Relaxed structures: amorphous Fe41Co34B25

A learned potential made each cell by melting and quenching, and DFT then relaxed it at 0 K.

A cell of the glass, with its volume free (B25Co33Fe40), relaxed in r2SCAN:
98
Lattice="9.8936 0 0 0 9.8936 0 0 0 9.8936" pbc="T T T"
B 5.33 8.337 0.034
B 1.586 5.286 0.132
Co 0.08 1.518 0.188
Fe 9.627 4.119 0.312
Co 7.741 5.551 0.288
Fe 3.291 8.796 0.25
Fe 3.527 1.246 0.676
Co 2.07 3.285 0.67
Fe 7.598 0.689 0.803
Co 6.981 7.713 1.006
Fe 4.556 3.598 1.159
Co 3.269 5.552 1.247
Co 9.729 8.939 1.309
Fe 7.263 3.155 1.422
Fe 1.609 7.284 1.351
B 8.874 6.935 1.546
Co 5.409 9.732 1.512
B 5.569 1.834 1.622
Fe 6.034 5.607 1.988
Co 1.586 0.818 2.081
Fe 0.964 5.258 2.14
Co 4.321 7.625 2.069
B 3.422 9.621 2.225
Co 0.394 2.967 2.41
Co 8.894 1.234 2.592
Fe 8.538 4.977 2.596
Fe 7.763 9.026 2.81
B 2.737 6.423 2.949
Fe 3.89 1.695 3.036
Co 2.783 4 2.971
B 7.749 6.866 2.987
Co 6.484 1.243 3.334
Co 5.546 3.441 3.311
Co 9.818 7.116 3.305
Fe 2.149 8.416 3.341
Fe 4.386 5.469 3.738
Fe 0.152 9.525 3.795
B 1.932 2.601 3.945
Co 8.167 3.112 3.854
Co 6.056 7.518 3.923
Co 4.465 9.341 3.924
B 3.807 7.408 4.091
Co 0.537 4.279 4.342
B 6.428 9.442 4.437
Fe 6.86 5.351 4.499
Fe 0.178 1.816 4.707
Fe 2.392 0.82 4.775
Fe 1.977 6.249 4.873
Co 3.764 3.019 5.035
Fe 8.261 8.189 4.998
B 0.648 7.864 5.057
Fe 7.987 0.806 5.176
Fe 9.073 5.989 5.329
B 5.007 4.492 5.383
Fe 6.471 2.953 5.465
Fe 5.019 0.925 5.617
Fe 2.698 8.596 5.659
Fe 4.783 6.864 5.863
Fe 1.598 3.069 6.169
Co 8.796 3.503 6.231
B 7.088 6.719 6.185
B 0.713 4.934 6.28
Co 0.287 9.464 6.264
Co 6.431 8.846 6.383
B 3.2 1.746 6.467
Fe 3.129 4.951 6.614
B 1.797 0.782 6.825
Co 6.014 5.111 6.899
Fe 0.883 6.9 6.999
B 3.06 7.101 7.03
B 8.319 9.739 7.124
Fe 7.024 1.481 7.286
Fe 4.78 2.961 7.331
Co 8.534 7.691 7.306
Fe 9.716 1.697 7.437
B 6.987 3.535 7.488
B 5.467 0.308 7.67
Fe 8.457 5.288 7.802
B 4.433 6.099 7.899
Co 2.053 8.876 7.905
Fe 4.524 8.316 7.98
Fe 3.614 0.725 8.213
Co 1.006 4.55 8.224
Fe 6.554 6.935 8.337
Co 1.972 2.282 8.432
B 8.316 0.934 8.764
Fe 6.897 9.265 8.817
Fe 9.616 9.255 8.764
Co 3.415 4.543 8.931
Fe 2.525 6.736 8.923
Co 8.069 2.907 9.013
B 3.954 2.698 9.189
Co 5.98 4.262 9.22
Co 5.719 1.736 9.445
Fe 9.804 6.735 9.513
B 1.704 0.339 9.557
B 1.319 8.438 9.658
Co 4.908 6.378 9.864

A cell of the glass, with its volume free (B25Co35Fe42), relaxed in r2SCAN:
102
Lattice="10.0385 0 0 0 10.0385 0 0 0 10.0385" pbc="T T T"
Fe 5.298 3.905 0.041
Co 1.887 6.365 0.177
B 0.065 7.159 0.175
Co 2.816 9.972 0.161
B 7.518 4.5 0.434
Fe 7.131 2.294 0.534
Co 1.531 3.843 0.472
Co 6.577 7.959 0.502
Co 9.171 1.288 0.782
B 0.634 10.034 0.77
Co 9.083 8.68 0.979
Fe 3.501 2.456 1.176
Fe 8.22 6.399 1.172
Fe 9.316 3.644 1.32
Fe 3.819 7.858 1.509
Fe 3.27 4.954 1.625
Fe 5.801 5.996 1.599
Fe 7.122 0.108 1.741
Fe 1.368 8.38 1.676
Co 4.759 0.012 1.759
Fe 1.599 1.147 2.046
B 5.023 4.153 2.232
Fe 0.318 5.897 2.244
Fe 7.088 4.057 2.322
B 2.315 6.576 2.298
Co 5.55 2.174 2.401
B 2.907 9.63 2.49
B 9.91 2.185 2.728
Fe 9.673 0.12 2.828
Fe 1.573 3.331 2.768
Co 6.307 8.196 2.889
Fe 7.952 1.989 3.164
Fe 8.74 7.963 3.264
Fe 4.162 6.339 3.366
B 5.754 5.108 3.638
Fe 7.821 5.897 3.638
Co 3.468 1.313 3.65
B 7.838 9.929 3.705
Co 9.456 4.032 3.753
Co 5.859 0.439 3.935
Co 3.99 3.629 3.853
Co 4.151 8.866 3.913
Fe 2.065 5.138 4.117
Co 2.025 7.509 4.097
Co 1.611 9.76 4.186
Co 0.348 1.829 4.714
B 2.086 2.95 4.671
Fe 6.823 3.796 4.803
Fe 6.001 6.987 4.878
B 7.206 8.88 4.894
Fe 10 6.568 5.043
Co 9.336 9.331 5.102
B 3.9 7.283 5.189
B 4.25 0.313 5.324
B 8.568 5.005 5.313
Fe 7.465 1.096 5.484
Co 4.691 5.18 5.556
Fe 5.098 2.25 5.794
Fe 0.605 4.401 5.909
B 1.118 8.155 5.926
Fe 2.602 1.37 5.992
Fe 7.934 7.329 6.119
Co 3.034 8.861 6.096
Co 5.643 9.16 6.087
Fe 8.63 3.029 6.221
Co 2.971 3.696 6.269
Fe 2.376 6.27 6.328
B 9.371 1.074 6.366
Co 0.864 9.956 6.812
B 6.281 6.012 6.901
B 9.677 8.261 6.935
Co 6.32 3.978 7.11
Co 8.402 5.394 7.217
Fe 4.436 7.152 7.238
Co 8.041 9.539 7.183
Co 0.903 2.374 7.267
Fe 4.211 0.552 7.583
Co 6.732 1.678 7.77
B 9.779 4.069 7.77
Fe 0.597 6.668 7.833
Co 4.306 4.776 7.907
B 6.1 9.847 7.914
B 2.193 0.699 8.139
B 5.031 2.69 8.055
Co 6.428 7.871 8.059
Fe 1.683 4.498 8.223
Co 9.094 1.4 8.393
B 2.825 6.21 8.399
Fe 2.528 8.328 8.412
Co 3.172 2.604 8.693
Fe 8.014 3.489 8.743
Co 8.597 7.52 8.81
Fe 6.769 5.769 9.028
Fe 0.199 9.275 8.962
B 0.073 3.113 9.227
Fe 4.809 8.984 9.408
Fe 7.545 9.884 9.444
Co 1.201 1.555 9.642
B 3.221 4.722 9.62
Fe 9.57 5.217 9.568
Fe 4.481 6.527 9.677
Co 5.187 1.287 9.772

A cell of the glass, with its volume free (B25Co33Fe40), relaxed in r2SCAN:
98
Lattice="9.8897 0 0 0 9.8897 0 0 0 9.8897" pbc="T T T"
Co 8.166 3.248 0.089
Fe 6.603 5.135 0.061
Co 1.91 2.534 0.235
Fe 6.384 1.283 0.324
Co 4.127 4.422 0.303
Co 5.456 7.16 0.426
Co 8.942 8.286 0.614
Fe 0.235 0.932 0.791
B 8.169 0.216 0.943
Fe 4.473 9.435 0.975
Co 1.523 8.583 1.077
B 2.314 0.61 1.325
Co 5.736 3.155 1.513
Co 0.104 3.91 1.618
B 3.034 5.778 1.565
Fe 0.883 6.329 1.636
Fe 7.585 6.613 1.762
Co 3.628 1.977 1.932
Fe 6.743 9.089 1.865
Co 2.368 4.017 2.121
Fe 7.919 1.852 2.241
Co 3.743 7.47 2.246
Fe 7.564 4.318 2.273
Fe 4.985 5.305 2.398
B 5.77 7.309 2.524
B 9.312 7.556 2.619
B 1.232 9.801 2.596
Fe 9.142 9.582 2.847
Fe 5.538 1.088 2.941
Fe 1.154 1.961 2.89
Fe 3.137 9.609 3.136
B 9.135 3.383 3.31
Fe 9.219 5.657 3.491
Co 1.315 7.84 3.595
B 7.257 0.098 3.748
Co 2.832 5.751 3.738
Co 7.542 7.865 3.786
Co 3.571 3.348 3.958
Fe 6.606 5.779 4.048
Fe 5.292 8.729 4.134
Fe 6.046 3.295 4.182
B 3.353 7.753 4.155
Fe 1.014 3.836 4.342
Fe 8.878 1.663 4.374
B 9.422 7.757 4.5
B 4.679 4.945 4.568
Fe 0.985 0.155 4.689
Fe 3.721 1.207 4.802
Co 8.214 3.991 5.081
B 2.323 6.965 5.332
Fe 6.271 1.121 5.353
Co 8.348 9.345 5.438
Fe 0.632 5.783 5.54
B 6.482 7.286 5.532
Fe 4.494 6.821 5.811
Fe 3.021 4.8 5.919
Co 8.293 6.573 5.859
Co 3.126 8.798 5.899
B 0.285 1.574 6.034
Co 2.057 2.62 6.144
Co 4.694 2.961 6.216
B 9.856 3.319 6.224
Co 6.039 5.027 6.194
Fe 0.637 8.103 6.379
Co 8.292 1.887 6.633
B 6.709 3.098 6.57
Fe 5.849 8.938 6.563
Fe 1.649 0.417 7
B 9.443 0.162 7.055
Fe 3.962 0.856 7.165
B 7.575 9.884 7.206
Co 2.466 6.641 7.341
B 9.62 6.298 7.423
Fe 8.305 4.444 7.508
Fe 0.911 4.624 7.659
Co 6.157 1.3 7.767
Fe 6.505 6.744 7.811
Fe 8.553 8.081 7.905
Co 3.178 3.663 8.05
B 2.252 8.525 7.996
Fe 0.326 2.226 8.187
Fe 4.43 5.672 8.156
Co 4.321 8.228 8.155
B 2.431 1.818 8.258
B 7.527 2.583 8.313
Co 5.777 3.625 8.459
Co 0.505 9.385 8.806
B 4.891 0.176 8.911
Fe 8.425 0.746 8.914
Co 0.808 7.12 8.978
Co 6.588 8.967 9.067
Co 2.775 0.122 9.292
Co 4.263 2.049 9.485
B 0.159 3.797 9.48
Fe 9.016 5.68 9.553
B 7.464 7.182 9.635
Fe 1.882 4.988 9.767
Fe 3.042 7.176 9.823

A cell of the glass, with its volume free (B25Co35Fe42), relaxed in r2SCAN:
102
Lattice="10.0394 0 0 0 10.0394 0 0 0 10.0394" pbc="T T T"
B 7.613 5.914 0.062
Fe 0.74 3.184 0.288
Co 3.406 7.427 0.503
Fe 4.948 1.913 0.575
B 9.521 1.403 0.657
Co 7.409 2.465 0.709
Co 6.718 9.693 0.692
Fe 6.194 4.524 0.815
B 2.867 1.149 0.882
Co 9.056 4.792 0.95
Fe 6.072 7.165 0.956
Fe 0.912 6.79 1.124
Fe 8.588 7.414 1.325
Co 4.554 9.663 1.41
Co 9.942 9.368 1.486
Fe 2.898 3.247 1.618
B 9.283 2.787 1.758
B 7.479 5.786 1.847
Fe 2.229 9.184 1.761
Co 4.04 5.513 1.86
Fe 1.073 1.544 1.989
B 2.017 5.264 2.076
Co 8.419 0.981 2.319
Co 6.188 1.261 2.606
Fe 5.158 3.35 2.755
Co 0.531 3.949 2.81
Fe 7.834 3.892 2.786
Fe 3.492 1.312 2.929
Fe 4.747 7.821 2.895
Fe 7.316 8.812 2.942
Co 2.547 7.073 3.204
Co 6.061 5.748 3.262
B 5.074 9.873 3.378
Co 0.105 8.124 3.5
Fe 8.468 6.358 3.595
Co 2.828 4.359 3.727
Fe 1.325 0.155 3.836
B 1.68 2.459 3.758
B 9.166 9.879 3.776
Fe 9.516 2.142 4.03
B 4.145 5.956 3.993
Fe 0.844 5.829 4.071
Fe 6.971 2.922 4.692
B 6.845 7.129 4.653
Co 7.523 0.63 4.805
Fe 5.175 1.34 4.862
B 7.004 5.182 4.857
B 3.83 7.53 4.876
Co 5.646 8.769 4.947
Fe 3.408 9.701 4.878
Fe 4.862 4.161 4.986
Co 8.918 4.424 4.975
Co 3.098 2.446 5.234
Fe 8.293 8.48 5.184
B 1.152 1.671 5.311
B 9.712 7.102 5.286
Fe 1.048 3.752 5.52
Fe 1.652 7.948 5.476
Co 10.001 0.082 5.74
Co 2.934 5.839 5.76
Co 5.396 6.349 5.774
Fe 8.961 2.36 6.44
Fe 8.079 6.297 6.401
B 6.87 1.782 6.457
Co 0.501 5.871 6.539
Co 6.943 4.222 6.727
Co 5.105 2.671 6.821
Co 3.917 8.227 6.753
Co 3.372 1.021 7.043
B 4.933 4.758 6.997
Fe 6.612 8.102 6.98
Fe 5.508 0.177 7.055
B 9.081 4.474 7.062
Fe 8.054 0.097 7.201
Co 1.216 1.811 7.279
Fe 2.904 3.958 7.283
Fe 9.683 8.15 7.409
Co 1.842 9.387 7.352
B 0.059 0.246 7.887
Co 0.68 4.001 8.147
Fe 3.93 6.221 8.085
Fe 6.287 5.904 8.445
B 4.671 1.715 8.533
Co 1.628 6.534 8.452
Co 6.723 1.697 8.593
B 3.059 8.1 8.591
Fe 9.263 2.028 8.746
B 6.697 9.603 8.687
Fe 9.226 5.988 8.754
Fe 4.958 3.855 8.937
Fe 7.901 3.998 8.877
Co 5.166 8.239 9.007
Fe 7.672 7.797 9.064
Fe 3.586 0.006 9.245
Co 2.844 2.482 9.21
Fe 8.762 9.865 9.515
Co 1.369 8.634 9.558
Co 1.181 0.819 9.681
B 9.662 7.902 9.668
B 0.687 5.175 9.835
Fe 2.711 4.897 9.89
B 4.703 5.859 9.98
